Relaxed surfaces of Ir2Si2O7 (C2/m)

Miller indices refer to the conventional cell with roughly a = 6.3 Å, b = 8.5 Å, c = 4.5 Å, beta = 103.0°. A slab's termination, or an adsorbate's site, needn't be the most stable one. Unless it was free, the lattice is the bulk crystal's, which may come from another functional.

A (132) slab (14 Ir, 49 O and 14 Si atoms), relaxed in r2SCAN with the first 33 atoms held:
77
Lattice="7.3309 0 0 2.883 10.2006 0 0 0 26.9067" pbc="T T F"
O 4.08 0.357 11.525
O 6.038 7.121 11.489
O 4.544 3.13 11.601
Ir 5.791 1.542 11.739
Si 2.631 1.07 11.751
O 4.443 10.128 11.824
Ir 7.543 8.513 11.91
Si 3.372 8.985 11.897
O 8.79 6.924 12.047
O 9.254 9.698 12.123
O 7.296 2.934 12.159
O 2.491 1.948 13.118
O 3.416 5.384 13.155
O 3.88 8.157 13.23
Si 1.967 6.097 13.38
Ir 5.127 6.569 13.368
Ir 3.996 3.339 13.539
Si 7.156 3.812 13.526
O 8.227 4.954 13.453
O 5.243 1.751 13.676
O 5.707 4.525 13.752
O 6.632 7.961 13.788
O 9.158 6.975 14.748
O 7.2 0.21 14.784
O 7.664 2.984 14.86
Si 5.751 0.923 15.009
Ir 1.58 1.396 14.997
O 7.563 9.981 15.082
Ir 3.332 8.367 15.168
Si 6.492 8.839 15.155
O 4.579 6.778 15.305
O 3.085 2.787 15.417
O 5.043 9.552 15.381
O 7.857 2.122 7.5
O 6.014 0.067 8.036
O 6.545 9.371 7.966
O 8.864 7.531 8.052
Si 8.039 8.908 8.393
Si 7.091 1.122 8.523
Ir 2.22 2.158 8.553
O 1.193 0.272 8.855
O 3.908 3.017 8.906
O 5.771 7.172 8.886
Ir 4.964 8.841 9.014
O 6.693 1.975 9.869
O 7.58 5.51 9.881
Ir 9.144 6.859 10
O 8.205 8.601 10.047
O 5.076 5.053 10.092
Si 6.127 6.223 10.118
Ir 8.257 3.547 10.245
Si 3.968 3.95 10.255
O 2.538 4.758 10.441
O 3.446 8.148 10.444
O 2.223 2.065 10.507
O 6.901 7.844 16.4
O 5.677 1.761 16.462
O 6.585 5.15 16.465
Si 5.155 5.958 16.651
Ir 8.197 6.362 16.662
Si 2.996 3.685 16.788
O 4.047 4.855 16.814
O 0.918 1.308 16.86
Ir 7.31 3.049 16.907
O 1.543 4.398 17.026
O 2.43 7.934 17.037
Ir 4.159 1.067 17.893
O 3.352 2.736 18.021
O 5.215 6.892 18
O 7.93 9.636 18.052
Ir 6.903 7.75 18.354
Si 9.363 8.786 18.384
Si 1.084 1 18.514
O 2.578 0.537 18.94
O 7.59 2.377 18.855
O 3.109 9.842 18.871
O 8.597 7.787 19.407

A (111) slab (8 Ir, 28 O and 8 Si atoms), relaxed in r2SCAN:
44
Lattice="5.3261 0 0 0.9138 7.2737 0 0 0 27.6436" pbc="T T F"
O 4.226 0.611 7.532
O 3.493 4.067 8.44
O 1.285 5.652 8.546
Ir 4.242 2.292 8.667
Si 5.649 6.926 8.755
O 1.222 3.187 9.334
Si 2.166 4.526 9.339
O 0.341 0.887 9.39
Ir 2.149 1.505 9.707
O 4.391 6.723 9.775
O 3.54 2.662 10.484
O 2.42 5.131 10.891
Ir 4.17 5.912 11.672
O 2.108 0.282 11.805
O 5.2 4.065 11.862
O 5.118 1.454 12.04
Si 4.249 2.759 11.957
Si 0.738 0.346 12.67
O 6.033 6.271 12.686
Ir 1.715 4.484 12.768
O 3.004 2.791 12.993
O 3.359 5.446 13.468
O 1.028 0.962 14.175
O 1.383 3.616 14.65
Ir 2.672 1.923 14.875
O 3.68 0.136 14.957
Si 3.649 6.061 14.974
O 4.595 4.953 15.604
Si 5.464 3.648 15.686
O 4.513 2.342 15.782
O 2.278 6.125 15.839
Ir 0.217 0.496 15.972
O 1.967 1.276 16.753
O 0.847 3.745 17.16
Ir 2.237 4.903 17.936
O 0.91 6.958 17.869
Si 2.221 1.881 18.304
O 3.165 3.22 18.309
O 4.046 5.52 18.253
Si 4.977 6.755 18.888
Ir 5.471 4.115 18.977
O 3.102 0.755 19.097
O 0.894 2.34 19.204
O 5.487 5.796 20.112
